Relaxed crystal structures

Al (P-3m1), relaxed in r2SCAN:
{"group": "P-3m1", "cell": {"a": 2.84, "c": 11.502}, "sites": [["Al", "1a", 0, 0, 0], ["Al", "2d", "1/3", "2/3", 0.1989], ["Al", "2d", "1/3", "2/3", 0.6008]]}

AgAl4 (P-3m1), relaxed in PBEsol:
{"group": "P-3m1", "cell": {"a": 2.875, "c": 11.397}, "sites": [["Ag", "1a", 0, 0, 0], ["Al", "2d", "1/3", "2/3", 0.1965], ["Al", "2d", "1/3", "2/3", 0.6016]]}

MgPt2Al2 (P-3m1), relaxed in r2SCAN:
{"group": "P-3m1", "cell": {"a": 4.318, "c": 5.163}, "sites": [["Pt", "2d", "1/3", "2/3", 0.1745], ["Mg", "1a", 0, 0, 0], ["Al", "2d", "1/3", "2/3", 0.6537]]}

Pt2Al2Ge (P-3m1), relaxed in r2SCAN:
{"group": "P-3m1", "cell": {"a": 4.2, "c": 5.387}, "sites": [["Pt", "2d", "1/3", "2/3", 0.189], ["Ge", "1a", 0, 0, 0], ["Al", "2d", "1/3", "2/3", 0.6467]]}

Pt2GaAl2 (P-3m1), relaxed in r2SCAN:
{"group": "P-3m1", "cell": {"a": 4.214, "c": 5.234}, "sites": [["Pt", "2d", "1/3", "2/3", 0.1721], ["Ga", "1a", 0, 0, 0], ["Al", "2d", "1/3", "2/3", 0.6468]]}

Re2Al3 (P-3m1), no spin, relaxed in r2SCAN:
{"group": "P-3m1", "cell": {"a": 4.351, "c": 5.092}, "sites": [["Re", "2d", "1/3", "2/3", 0.1], ["Al", "1a", 0, 0, 0], ["Al", "2d", "1/3", "2/3", 0.6037]]}

Ir2Al3 (P-3m1), relaxed in r2SCAN:
{"group": "P-3m1", "cell": {"a": 4.177, "c": 5.131}, "sites": [["Ir", "2d", "1/3", "2/3", 0.1566], ["Al", "1a", 0, 0, 0], ["Al", "2d", "1/3", "2/3", 0.6414]]}

LiAu2Al2 (P-3m1), relaxed in r2SCAN:
{"group": "P-3m1", "cell": {"a": 4.345, "c": 5.177}, "sites": [["Au", "2d", "1/3", "2/3", 0.1692], ["Li", "1a", 0, 0, 0], ["Al", "2d", "1/3", "2/3", 0.6558]]}

MgAu2Al2 (P-3m1), relaxed in r2SCAN:
{"group": "P-3m1", "cell": {"a": 4.497, "c": 5.178}, "sites": [["Au", "2d", "1/3", "2/3", 0.1758], ["Mg", "1a", 0, 0, 0], ["Al", "2d", "1/3", "2/3", 0.6565]]}

LiAl4 (P-3m1), relaxed in r2SCAN:
{"group": "P-3m1", "cell": {"a": 2.821, "c": 11.784}, "sites": [["Li", "1a", 0, 0, 0], ["Al", "2d", "1/3", "2/3", 0.1984], ["Al", "2d", "1/3", "2/3", 0.6021]]}
